Relaxed structures from a DFT study of these cases:
- an O vacancy with added H near the interface of HfO2/SiO2 on Si0.75Ge0.25(001) strained to Si
- an O vacancy near the interface of HfO2/SiO2 on Si0.75Ge0.25(001) strained to Si

They can include metastable forms and reference structures, such as a clean host or a free molecule. Learned potentials proposed many of the starting structures, and made any amorphous part.

A periodic cell (Ge22H5Hf33O129Si100, net moment 1 μB), relaxed in r2SCAN:
289
Lattice="10.8885 0 0 0 10.8885 0 1.0626 -0.3853 38.1647" pbc="T T T"
O 2.786 2.828 0.073
O 8.247 8.199 0.105
Si 4.004 3.911 0.21
Si 9.429 9.317 0.178
Si 3.998 9.443 0.244
Si 1.549 1.798 0.322
Si 1.945 7.102 0.287
Si 7.156 7.03 0.377
Si 7.458 1.852 0.477
Si 9.089 3.628 0.462
Ge 2.774 0.109 1.524
Si 0.184 8.186 1.482
Si 8.471 0.105 1.616
Si 5.626 2.825 1.59
Si 3.026 5.561 1.625
Ge 5.523 8.234 1.584
Ge 10.898 2.812 1.74
Ge 8.249 5.445 1.712
Si 4.23 1.436 2.914
Si 9.739 6.853 2.942
Si 1.454 9.583 2.946
Ge 6.945 9.678 2.922
Ge 1.491 4.278 2.966
Si 6.854 4.155 3.11
Si 4.278 6.876 3.087
Si 9.707 1.359 3.154
Si 5.545 0.102 4.338
Ge 2.86 2.801 4.322
Ge 8.317 8.23 4.304
Si 2.845 8.265 4.342
Si 0.193 0.02 4.445
Si 8.281 2.779 4.401
Si 0.134 5.572 4.405
Si 5.588 5.542 4.487
Si 6.9 1.434 5.715
Si 4.181 4.175 5.742
Si 1.49 6.924 5.722
Si 4.21 9.622 5.736
Si 9.651 9.591 5.726
Si 1.515 1.444 5.774
Si 9.662 4.17 5.751
Si 6.966 6.913 5.795
Si 2.889 0.119 7.131
Ge 8.276 0.075 7.098
Ge 5.532 2.787 7.097
Si 11.023 2.811 7.131
Ge 2.824 5.545 7.119
Si 8.339 5.56 7.132
Ge 10.97 8.218 7.115
Si 5.568 8.271 7.139
Si 4.21 1.456 8.548
Si 9.642 1.458 8.482
Si 1.465 4.186 8.525
Ge 6.904 4.217 8.472
Si 4.206 6.897 8.506
Si 6.924 9.617 8.526
Ge 1.449 9.657 8.472
Si 9.652 6.876 8.573
Si 5.604 0.119 9.893
Si 10.942 0.093 9.862
Ge 8.269 2.818 9.88
Si 2.869 2.876 9.876
Si 5.528 5.539 9.885
Si 11.029 5.535 9.938
Ge 2.797 8.24 9.881
Si 8.274 8.259 9.902
Si 1.454 1.485 11.094
Si 9.624 4.197 11.247
Si 6.892 6.879 11.217
Si 4.212 9.632 11.156
Si 6.906 1.491 11.324
Si 4.216 4.213 11.338
Si 9.608 9.631 11.297
Si 1.457 6.898 11.361
Ge 2.844 0.158 12.437
Ge 10.986 2.76 12.528
Ge 8.241 5.544 12.65
Ge 5.488 8.225 12.568
Si 8.264 0.133 12.668
Si 5.576 2.851 12.746
Si 2.917 5.633 12.733
Si 10.941 8.269 12.707
Si 1.553 9.665 13.848
Ge 1.455 4.203 13.906
Si 4.153 1.425 13.971
Si 9.692 1.396 14.023
Ge 6.744 9.718 13.952
Si 9.501 6.97 14.107
Si 6.928 4.202 14.172
Si 4.251 6.991 14.214
Si 2.552 2.579 15.191
Si 10.763 5.344 15.219
Si 0.464 0.257 15.276
Si 8.65 3.023 15.314
Si 3.169 8.838 15.321
Si 4.933 10.53 15.289
Si 6.027 5.999 15.48
O 1.464 1.477 15.727
O 9.713 4.193 15.801
Si 7.96 7.495 15.883
H 7.501 8.901 16.02
H 0.629 5.963 16.331
O 3.175 3.247 16.535
H 5.351 0.039 16.665
O 8.227 2.182 16.655
O 11.094 10.329 16.682
O 2.357 8.699 16.777
O 5.376 5.586 16.946
O 8.672 7.258 17.348
Si 1.144 9.389 17.639
Si 2.793 3.261 18.105
O 6.696 3.631 18.082
Si 8.001 2.677 18.182
O 1.272 3.817 18.292
Si 5.498 4.693 18.281
O 11.027 8.28 18.252
O 10.412 5.761 18.436
Si 9.81 7.242 18.485
O 2.871 1.773 18.721
O 9.421 3.323 18.672
O 4.031 4.129 18.719
O 1.838 10.231 18.841
Si 10.736 4.274 18.942
O 7.523 1.47 19.131
O 6.023 5.586 19.524
Si 2.131 0.706 19.679
O 9.068 7.558 19.914
O 0.686 1.349 20.098
O 6.804 10.002 20.157
Si 7.646 0.497 20.413
O 10.918 4.417 20.529
O 9.254 0.238 20.571
O 2.997 0.465 21.019
Si 6.469 5.133 21.014
Si 10.499 1.003 21.236
O 7.921 4.472 21.244
Si 9.268 7.895 21.483
Hf 6.096 8.731 21.48
O 5.364 4.09 21.623
O 6.472 6.59 21.746
O 7.186 1.139 21.817
O 3.323 5.682 21.839
O 10.417 8.897 21.791
O 10.071 2.324 22.146
Hf 9.777 4.372 22.062
O 4.243 8.15 22.055
O 2.92 3.062 22.311
O 1.633 7.642 22.299
O 7.926 8.493 22.285
Si 3.955 4.285 22.363
O 9.417 6.499 22.351
O 11.172 0.222 22.491
Si 3.091 7.116 22.536
O 5.491 10.192 22.737
Hf 3.192 0.969 22.931
Hf 0.777 9.169 23.296
O 11.351 4.755 23.354
O 2.672 9.885 23.45
Hf 7.633 6.567 23.566
Hf 6.647 0.782 23.698
O 4.956 1.868 23.728
O 1.659 1.758 23.917
O 3.896 4.508 24.026
O 6.521 4.927 24.009
Hf 10.5 1.465 24.143
O 8.467 1.903 24.211
O 8.912 4.785 24.175
O 3.408 7.13 24.213
O 5.935 7.542 24.259
Hf 4.508 9.125 24.296
Hf 1.9 3.766 24.367
O 11.534 7.76 24.823
Hf 10.483 5.978 24.922
O 10.693 10.518 24.896
O 8.793 7.404 24.993
O 6.268 10.09 25.062
O 3.759 0.276 25.229
Hf 7.55 3.53 25.208
Hf 5.082 5.844 25.168
O 11.051 2.999 25.437
O 6.617 1.606 25.716
O 1.428 5.415 25.664
Hf 4.579 2.13 25.87
O 2.763 2.951 26.091
O 5.628 3.941 26.122
Hf 2.208 7.258 26.188
O 3.758 8.716 26.194
O 6.748 6.206 26.5
O 3.807 5.964 26.689
O 8.638 9.717 26.699
O 9.841 5.939 26.798
Hf 6.859 10.593 26.929
O 1.487 0.715 27.015
Hf 8.337 7.534 26.975
O 1.32 9.06 27.036
Hf 10.559 10.358 26.96
O 8.036 3.701 27.096
Hf 3.056 10.419 27.065
O 9.953 1.39 27.2
Hf 0.976 2.655 27.339
O 4.719 0.849 27.522
O 6.519 8.768 27.726
Hf 6.546 4.864 28.077
O 1.991 6.855 28.246
O 10.011 7.901 28.193
O 7.293 1.079 28.367
O 10.424 3.852 28.378
O 2.268 3.742 28.497
Hf 8.912 2.433 28.551
O 4.93 3.64 28.65
Hf 3.421 5.414 28.675
O 8.062 6.121 28.728
Hf 9.994 5.795 28.924
O 5.26 6.346 29.026
O 2.804 9.673 29.031
O 10.653 10.283 29.041
Hf 0.873 8.46 29.145
Hf 5.618 1.833 29.371
O 0.946 1.812 29.511
O 7.327 3.411 29.572
Hf 5.778 8.291 29.554
O 5.428 10.449 29.834
O 3.746 1.467 30.063
O 11.103 6.888 30.282
Hf 2.369 2.923 30.374
O 9.305 1.833 30.45
O 7.401 8.178 30.52
O 2.916 5.072 30.554
Hf 3.621 10.325 30.687
Hf 10.918 0.44 30.754
O 9.552 4.629 30.889
O 4.412 8.432 31.054
O 0.945 9.318 31.053
O 5.861 2.465 31.403
Hf 7.943 3.202 31.56
O 1.961 0.82 31.764
O 1.058 3.645 31.82
Si 10.583 4.468 32.112
Si 7.721 8.362 32.093
O 3.503 3.337 32.238
O 7.072 4.89 32.213
Hf 11.173 7.828 32.3
O 9.89 0.046 32.445
O 2.396 7.175 32.423
O 9.179 7.79 32.355
O 7.473 9.905 32.482
Hf 2.519 5.146 32.625
Si 4.84 2.565 32.673
O 7.812 1.661 32.786
O 11.239 5.774 32.787
O 6.499 7.548 32.894
O 3.222 9.804 32.867
Si 8.416 0.203 33.086
O 4.272 1.082 33.056
O 4.719 5.904 33.092
Hf 4.058 7.916 33.118
Si 2.758 0.442 33.155
O 9.738 3.56 33.202
Si 6.369 5.897 33.227
O 5.44 3.304 33.998
O 11.192 8.709 34.076
O 1.918 0.758 34.461
O 2.428 5.167 34.588
O 7.176 5.804 34.641
O 8.252 0.039 34.712
Si 9.956 3.417 34.865
O 3.411 7.578 34.974
O 11.485 2.869 35.19
O 8.761 2.494 35.402
O 9.623 4.9 35.402
O 9.245 7.457 35.374
O 3.468 2.53 35.467
Si 5.094 2.789 35.523
Si 10.74 8.132 35.505
Si 1.935 1.952 35.569
Si 8.475 6.048 35.596
Si 2.42 6.427 35.597
Si 7.779 1.225 35.703
O 6.167 1.552 35.66
O 11.803 6.97 35.871
O 10.786 9.218 36.744
O 5.417 3.797 36.766
O 1.822 1.279 37.036
O 2.812 5.865 37.075
O 7.848 5.991 37.092
O 8.09 0.776 37.213
H 5.701 9.633 37.196
H 10.656 3.672 37.31
O 3.934 7.967 37.946

A periodic cell (Ge22H5Hf33O129Si100, charge +1), relaxed in r2SCAN:
289
Lattice="10.8885 0 0 0 10.8885 0 1.0626 -0.3853 38.1647" pbc="T T T"
O 2.819 2.794 0.094
O 8.284 8.166 0.136
Si 4.033 3.884 0.215
Si 9.459 9.291 0.189
Si 1.575 1.771 0.322
Si 1.978 7.075 0.287
Si 4.041 9.414 0.261
Si 7.186 7.001 0.388
Si 7.487 1.824 0.478
Si 9.123 3.596 0.472
Ge 2.805 0.08 1.53
Si 0.221 8.157 1.49
Si 8.5 0.076 1.625
Si 5.659 2.797 1.599
Si 3.056 5.531 1.631
Ge 5.561 8.203 1.606
Ge 8.281 5.412 1.722
Ge 10.931 2.778 1.752
Si 4.268 1.401 2.921
Si 9.78 6.815 2.948
Ge 6.989 9.642 2.943
Ge 1.53 4.24 2.978
Si 1.494 9.548 2.955
Si 6.891 4.119 3.123
Si 4.313 6.838 3.098
Si 9.742 1.323 3.165
Ge 2.901 2.763 4.335
Ge 8.365 8.188 4.323
Si 5.585 0.067 4.352
Si 8.32 2.743 4.414
Si 0.173 5.534 4.417
Si 2.883 8.229 4.354
Si 0.233 -0.017 4.455
Si 5.627 5.504 4.501
Si 6.942 1.396 5.729
Si 1.534 6.882 5.735
Si 9.703 9.548 5.745
Si 4.253 9.582 5.75
Si 1.558 1.402 5.787
Si 4.224 4.136 5.758
Si 9.705 4.128 5.764
Si 7.011 6.867 5.812
Ge 8.32 0.03 7.107
Si 2.935 0.076 7.147
Ge 5.576 2.747 7.115
Si 11.067 2.767 7.144
Ge 2.869 5.506 7.136
Ge 11.026 8.177 7.139
Si 8.384 5.509 7.154
Si 5.615 8.228 7.152
Si 9.695 1.399 8.492
Si 1.512 4.14 8.537
Ge 6.955 4.157 8.504
Si 4.264 6.849 8.522
Ge 1.519 9.602 8.504
Si 6.972 9.574 8.54
Si 4.256 1.414 8.565
Si 9.7 6.832 8.586
Si 10.998 0.041 9.879
Si 5.654 0.073 9.91
Ge 8.322 2.74 9.904
Si 2.915 2.83 9.893
Si 5.582 5.494 9.913
Si 11.075 5.488 9.946
Ge 2.879 8.191 9.921
Si 8.321 8.216 9.914
Si 1.505 1.435 11.111
Si 9.669 4.138 11.245
Si 6.95 6.843 11.242
Si 4.282 9.607 11.21
Si 9.662 9.572 11.315
Si 6.944 1.423 11.365
Si 4.265 4.163 11.356
Si 1.516 6.843 11.365
Ge 2.889 0.123 12.477
Ge 11.028 2.71 12.528
Ge 8.283 5.471 12.648
Ge 5.559 8.175 12.637
Si 8.349 0.08 12.721
Si 2.96 5.577 12.746
Si 11.017 8.223 12.705
Si 5.619 2.801 12.774
Ge 1.511 4.124 13.902
Si 1.593 9.624 13.876
Si 4.194 1.394 14.017
Ge 6.725 9.764 14.034
Si 9.748 1.375 14.057
Si 9.635 6.843 14.064
Si 6.971 4.154 14.19
Si 4.263 6.956 14.24
Si 2.583 2.541 15.229
Si 10.857 5.252 15.243
Si 0.5 0.217 15.297
Si 8.682 2.985 15.346
H 7.526 8.832 15.309
Si 3.176 8.791 15.378
Si 4.909 10.513 15.396
Si 6.023 5.938 15.482
Si 8.035 7.373 15.732
O 1.52 1.413 15.756
O 9.764 4.141 15.819
H 0.719 5.902 16.337
O 3.123 3.291 16.557
O 8.206 2.159 16.67
O 11.091 10.282 16.683
H 5.361 0.043 16.751
O 2.362 8.667 16.823
O 5.364 5.623 16.951
O 8.627 7.631 17.232
Si 1.148 9.382 17.676
O 6.61 3.621 18.013
Si 2.698 3.347 18.123
Si 7.926 2.686 18.186
O 1.173 3.933 18.257
Si 5.447 4.709 18.288
O 10.134 5.802 18.261
O 11.037 8.265 18.283
Si 9.716 7.346 18.432
O 2.772 1.862 18.739
O 9.336 3.353 18.671
O 3.952 4.213 18.715
O 1.841 10.272 18.832
Si 10.607 4.376 18.885
O 7.425 1.498 19.135
O 6.023 5.583 19.509
Si 2.079 0.753 19.693
O 8.978 7.632 19.858
O 0.614 1.351 20.081
O 6.723 10.033 20.151
Si 7.569 0.522 20.419
O 9.18 0.275 20.546
O 10.816 4.609 20.451
O 2.95 0.514 21.022
Si 6.44 5.162 21.022
Si 10.424 1.033 21.225
O 7.882 4.49 21.248
Si 9.217 7.947 21.441
Hf 6.04 8.774 21.501
O 5.323 4.125 21.612
O 6.439 6.632 21.724
O 10.401 8.916 21.721
O 7.128 1.166 21.821
O 3.285 5.715 21.828
Hf 9.749 4.427 22.046
O 4.187 8.184 22.021
O 10.042 2.385 22.104
O 2.892 3.095 22.315
O 9.359 6.546 22.298
O 1.587 7.665 22.296
O 7.894 8.552 22.266
Si 3.92 4.324 22.363
O 11.066 0.244 22.488
Si 3.049 7.149 22.527
O 5.416 10.247 22.744
Hf 3.175 0.996 22.945
O 11.326 4.79 23.332
Hf 0.724 9.195 23.277
O 2.613 9.916 23.441
Hf 7.608 6.615 23.553
Hf 6.609 0.814 23.713
O 4.929 1.917 23.745
O 1.618 1.777 23.89
O 3.862 4.557 24.019
O 6.496 4.974 23.991
Hf 10.46 1.495 24.137
O 8.888 4.828 24.144
O 8.433 1.942 24.189
O 3.376 7.175 24.203
O 5.901 7.59 24.227
Hf 4.459 9.166 24.305
Hf 1.871 3.79 24.352
O 11.499 7.79 24.813
Hf 10.458 6.003 24.92
O 10.661 10.553 24.893
O 8.77 7.435 24.982
O 6.24 10.117 25.062
O 3.732 0.299 25.216
Hf 7.522 3.569 25.192
Hf 5.057 5.885 25.156
O 11.025 3.033 25.424
O 1.405 5.443 25.649
O 6.598 1.638 25.717
Hf 4.559 2.162 25.883
O 2.736 2.973 26.071
O 5.603 3.975 26.098
Hf 2.179 7.284 26.181
O 3.733 8.741 26.198
O 6.726 6.233 26.484
O 3.782 5.994 26.677
O 8.616 9.742 26.696
O 9.817 5.963 26.791
Hf 6.832 10.61 26.933
O 1.467 0.742 27.009
Hf 8.315 7.559 26.971
O 1.294 9.084 27.032
Hf 10.536 10.386 26.956
O 8.013 3.725 27.079
Hf 3.03 10.443 27.07
O 9.935 1.419 27.192
Hf 0.952 2.681 27.331
O 4.702 0.858 27.514
O 6.508 8.779 27.723
Hf 6.526 4.886 28.064
O 1.964 6.874 28.238
O 9.986 7.917 28.196
O 7.277 1.1 28.361
O 10.403 3.877 28.372
Hf 8.891 2.458 28.545
O 2.255 3.758 28.486
O 4.917 3.642 28.622
Hf 3.395 5.437 28.663
O 8.038 6.142 28.719
Hf 9.97 5.818 28.925
O 5.239 6.357 29.015
O 2.78 9.693 29.029
O 10.634 10.305 29.036
Hf 0.849 8.48 29.143
Hf 5.607 1.852 29.369
O 0.932 1.834 29.507
O 7.31 3.436 29.567
Hf 5.771 8.299 29.555
O 5.416 10.453 29.82
O 3.737 1.479 30.06
O 11.085 6.905 30.282
O 9.287 1.851 30.442
Hf 2.361 2.937 30.367
O 2.91 5.084 30.546
O 7.391 8.181 30.527
Hf 10.906 0.459 30.749
Hf 3.614 10.335 30.681
O 9.542 4.642 30.894
O 0.928 9.334 31.05
O 4.405 8.441 31.051
O 5.856 2.477 31.4
Hf 7.933 3.216 31.557
O 1.952 0.833 31.761
O 1.055 3.661 31.815
Si 10.578 4.48 32.114
Si 7.714 8.377 32.097
O 3.501 3.352 32.234
O 7.071 4.902 32.224
Hf 11.165 7.841 32.299
O 9.884 0.063 32.441
O 2.392 7.187 32.423
O 9.173 7.812 32.367
O 7.463 9.923 32.475
Hf 2.514 5.158 32.619
Si 4.834 2.575 32.672
O 7.807 1.679 32.793
O 11.234 5.786 32.787
O 6.496 7.563 32.906
O 3.215 9.814 32.862
Si 8.409 0.218 33.081
Si 2.752 0.452 33.15
O 4.265 1.093 33.053
O 4.718 5.916 33.096
Hf 4.054 7.927 33.118
O 9.745 3.565 33.209
Si 6.368 5.911 33.236
O 5.439 3.304 34.002
O 11.199 8.704 34.088
O 1.921 0.762 34.464
O 2.429 5.166 34.585
O 8.257 0.041 34.708
O 7.178 5.814 34.652
Si 9.966 3.417 34.868
O 3.412 7.581 34.978
O 11.493 2.87 35.207
O 8.776 2.49 35.417
O 9.629 4.896 35.414
O 9.252 7.454 35.396
O 3.477 2.529 35.485
Si 5.103 2.784 35.525
Si 10.752 8.123 35.514
Si 1.943 1.951 35.574
Si 8.481 6.044 35.602
Si 2.429 6.424 35.596
Si 7.792 1.222 35.704
O 6.179 1.551 35.669
O 11.813 6.962 35.891
O 5.433 3.785 36.777
O 10.801 9.205 36.762
O 1.839 1.269 37.044
O 2.834 5.853 37.073
O 7.862 5.977 37.106
O 8.106 0.763 37.216
H 5.754 9.604 37.22
H 10.697 3.654 37.328
O 3.982 7.936 37.965

A periodic cell (Ge22H5Hf33O129Si100, charge -1), relaxed in r2SCAN:
289
Lattice="10.8885 0 0 0 10.8885 0 1.0626 -0.3853 38.1647" pbc="T T T"
O 2.813 2.776 0.065
O 8.278 8.147 0.106
Si 4.023 3.867 0.225
Si 9.45 9.276 0.198
Si 1.569 1.755 0.33
Si 1.967 7.062 0.298
Si 4.03 9.397 0.273
Si 7.178 6.989 0.396
Si 7.475 1.808 0.491
Si 9.11 3.58 0.483
Ge 2.794 0.063 1.542
Si 0.209 8.141 1.5
Si 8.484 0.056 1.634
Si 5.645 2.778 1.609
Si 3.04 5.512 1.639
Ge 5.553 8.188 1.615
Ge 8.27 5.399 1.729
Ge 10.924 2.763 1.757
Si 4.256 1.385 2.938
Ge 1.52 4.221 2.994
Si 9.767 6.8 2.964
Si 1.481 9.532 2.968
Ge 6.979 9.622 2.961
Si 6.88 4.103 3.131
Si 4.301 6.82 3.106
Si 9.732 1.305 3.171
Ge 8.354 8.169 4.345
Si 5.572 0.049 4.369
Ge 2.889 2.744 4.356
Si 8.307 2.724 4.424
Si 0.161 5.516 4.432
Si 2.872 8.21 4.366
Si 0.217 -0.035 4.468
Si 5.612 5.485 4.509
Si 6.931 1.38 5.746
Si 1.543 1.38 5.805
Si 4.214 4.12 5.775
Si 9.691 4.108 5.78
Si 6.995 6.843 5.829
Si 1.521 6.867 5.751
Si 9.689 9.534 5.766
Si 4.24 9.562 5.766
Ge 8.307 0.017 7.133
Ge 5.566 2.733 7.133
Si 2.918 0.054 7.165
Si 11.051 2.745 7.164
Ge 2.858 5.492 7.153
Si 8.366 5.485 7.173
Si 5.604 8.209 7.169
Ge 11.011 8.16 7.158
Si 9.679 1.386 8.528
Ge 6.947 4.133 8.536
Si 4.252 6.835 8.544
Ge 1.5 9.584 8.528
Si 4.245 1.394 8.579
Si 1.498 4.123 8.55
Si 9.679 6.814 8.603
Si 6.958 9.554 8.562
Si 10.973 0.012 9.911
Si 5.638 0.056 9.927
Si 2.901 2.811 9.903
Si 5.576 5.484 9.933
Ge 2.865 8.178 9.941
Si 8.308 8.198 9.941
Ge 8.304 2.719 9.954
Si 11.058 5.469 9.958
Si 1.489 1.417 11.123
Si 4.279 9.579 11.228
Si 9.65 4.142 11.281
Si 6.928 6.837 11.275
Si 6.949 1.364 11.408
Si 4.26 4.138 11.363
Si 1.491 6.83 11.376
Si 9.646 9.544 11.363
Ge 2.881 0.107 12.484
Ge 11.006 2.687 12.545
Ge 8.315 5.528 12.693
Si 2.945 5.559 12.732
Ge 5.582 8.22 12.668
Si 8.269 -0.032 12.796
Si 5.62 2.774 12.776
Si 10.968 8.153 12.754
Ge 1.482 4.13 13.9
Si 1.575 9.591 13.867
Si 9.716 1.324 14.05
Si 4.21 1.355 14.03
Si 6.969 4.163 14.163
Si 4.26 6.927 14.2
Si 9.509 6.95 14.221
Ge 6.924 9.475 14.283
Si 2.584 2.529 15.193
Si 10.811 5.297 15.213
Si 0.503 0.199 15.291
Si 8.685 2.991 15.305
Si 3.213 8.783 15.33
Si 4.99 10.45 15.344
Si 6.06 5.977 15.43
O 1.516 1.411 15.744
O 9.78 4.12 15.809
Si 7.692 7.763 15.891
H 0.735 5.863 16.317
O 3.129 3.28 16.534
H 5.253 -0.005 16.748
O 8.193 2.19 16.654
O 11.142 10.278 16.709
O 2.421 8.661 16.807
O 5.372 5.576 16.895
H 6.631 8.316 16.854
O 8.851 7.777 17.139
Si 1.225 9.373 17.66
Si 2.711 3.366 18.086
O 6.602 3.609 18.093
Si 7.94 2.703 18.161
Si 5.443 4.724 18.244
O 1.184 3.935 18.252
O 10.159 5.835 18.272
Si 9.792 7.406 18.372
O 11.165 8.271 18.374
O 9.343 3.376 18.673
O 3.947 4.243 18.701
O 2.805 1.899 18.752
Si 10.618 4.401 18.842
O 1.929 10.278 18.82
O 7.495 1.492 19.124
O 6 5.609 19.49
Si 2.119 0.762 19.655
O 9.034 7.655 19.835
O 0.642 1.336 20.062
O 6.75 10.047 20.149
Si 7.603 0.532 20.401
O 10.83 4.6 20.431
O 9.204 0.255 20.585
O 2.975 0.537 21.014
Si 6.428 5.16 20.979
Si 10.463 1.028 21.208
O 7.876 4.505 21.252
Si 9.233 7.94 21.409
Hf 6.056 8.758 21.441
O 5.323 4.119 21.598
O 6.415 6.616 21.719
O 7.143 1.183 21.805
O 3.291 5.723 21.827
O 10.38 8.929 21.782
Hf 9.76 4.428 21.996
O 10.066 2.377 22.097
O 4.205 8.195 22.069
O 7.886 8.52 22.234
O 2.879 3.111 22.317
Si 3.924 4.327 22.347
O 9.376 6.541 22.287
O 1.597 7.676 22.297
O 11.131 0.259 22.477
Si 3.056 7.152 22.53
O 5.465 10.222 22.721
Hf 3.166 1.003 22.918
O 11.325 4.788 23.324
Hf 0.738 9.207 23.279
O 2.636 9.926 23.442
Hf 7.61 6.593 23.513
Hf 6.618 0.813 23.677
O 4.929 1.904 23.721
O 1.631 1.789 23.904
O 3.874 4.552 24.01
O 6.499 4.959 23.994
Hf 10.473 1.508 24.108
O 8.889 4.827 24.142
O 8.444 1.941 24.183
O 3.376 7.162 24.208
O 5.913 7.567 24.241
Hf 1.877 3.799 24.338
Hf 4.486 9.151 24.27
O 11.501 7.797 24.814
Hf 10.458 6.007 24.895
O 10.666 10.565 24.883
O 8.76 7.426 24.963
O 6.249 10.115 25.047
O 3.742 0.305 25.224
Hf 7.535 3.566 25.182
Hf 5.065 5.878 25.152
O 11.027 3.034 25.419
O 1.404 5.448 25.639
O 6.601 1.636 25.698
Hf 4.563 2.159 25.859
O 2.744 2.982 26.068
O 5.613 3.971 26.108
Hf 2.186 7.287 26.168
O 3.739 8.742 26.179
O 6.726 6.235 26.494
O 3.785 5.99 26.674
O 8.627 9.74 26.683
O 9.817 5.966 26.775
Hf 6.846 -0.271 26.908
Hf 8.32 7.554 26.948
Hf 10.547 10.389 26.94
O 1.477 0.743 27.006
O 1.303 9.088 27.025
O 8.019 3.724 27.077
Hf 3.046 10.443 27.053
O 9.944 1.419 27.193
Hf 0.961 2.683 27.314
O 4.709 0.872 27.512
O 6.507 8.795 27.715
Hf 6.53 4.884 28.059
O 1.969 6.877 28.231
O 9.993 7.917 28.183
O 7.282 1.103 28.35
O 10.41 3.879 28.362
Hf 8.898 2.461 28.537
O 2.255 3.763 28.48
O 4.917 3.655 28.636
Hf 3.401 5.44 28.656
O 8.046 6.138 28.715
Hf 9.978 5.821 28.908
O 5.242 6.367 29.012
O 2.792 9.691 29.023
O 10.64 10.305 29.027
Hf 0.854 8.481 29.133
Hf 5.609 1.851 29.359
O 0.936 1.835 29.504
Hf 5.771 8.308 29.542
O 7.314 3.432 29.563
O 5.421 10.466 29.825
O 3.737 1.483 30.052
O 11.088 6.906 30.271
O 9.293 1.85 30.435
Hf 2.364 2.942 30.358
O 2.908 5.088 30.54
O 7.389 8.184 30.516
Hf 10.91 0.459 30.74
Hf 3.615 10.34 30.678
O 9.545 4.638 30.887
O 4.41 8.447 31.047
O 0.931 9.333 31.043
O 5.856 2.477 31.396
Hf 7.936 3.214 31.551
O 1.954 0.829 31.755
O 1.057 3.659 31.81
Si 10.579 4.476 32.109
Si 7.715 8.374 32.086
O 3.504 3.353 32.225
O 7.072 4.901 32.215
O 9.175 7.807 32.347
Hf 11.168 7.841 32.296
O 9.886 0.061 32.432
O 2.393 7.187 32.415
O 7.469 9.919 32.467
Hf 2.515 5.157 32.616
Si 4.835 2.575 32.669
O 7.81 1.673 32.777
O 11.236 5.785 32.777
O 6.5 7.561 32.897
O 3.215 9.812 32.859
O 4.265 1.091 33.039
Si 8.413 0.215 33.077
Si 2.751 0.45 33.146
O 4.721 5.916 33.086
Hf 4.053 7.925 33.115
O 9.746 3.563 33.203
Si 6.371 5.908 33.231
O 5.437 3.302 34
O 11.186 8.705 34.081
O 1.916 0.758 34.456
O 2.436 5.167 34.576
O 7.177 5.81 34.644
O 8.257 0.04 34.7
Si 9.965 3.413 34.868
O 3.412 7.577 34.968
O 11.494 2.865 35.194
O 8.77 2.485 35.398
O 9.626 4.894 35.403
O 9.247 7.448 35.377
O 3.474 2.522 35.465
Si 5.1 2.779 35.528
Si 10.744 8.121 35.513
Si 1.942 1.943 35.577
Si 8.477 6.04 35.606
Si 2.428 6.42 35.598
Si 7.79 1.217 35.706
O 6.177 1.542 35.651
O 11.807 6.954 35.86
O 5.429 3.774 36.777
O 10.799 9.193 36.76
O 1.837 1.257 37.037
O 2.822 5.849 37.068
O 7.855 5.969 37.101
O 8.105 0.759 37.21
H 5.736 9.585 37.225
H 10.667 3.622 37.324
O 3.974 7.917 37.96
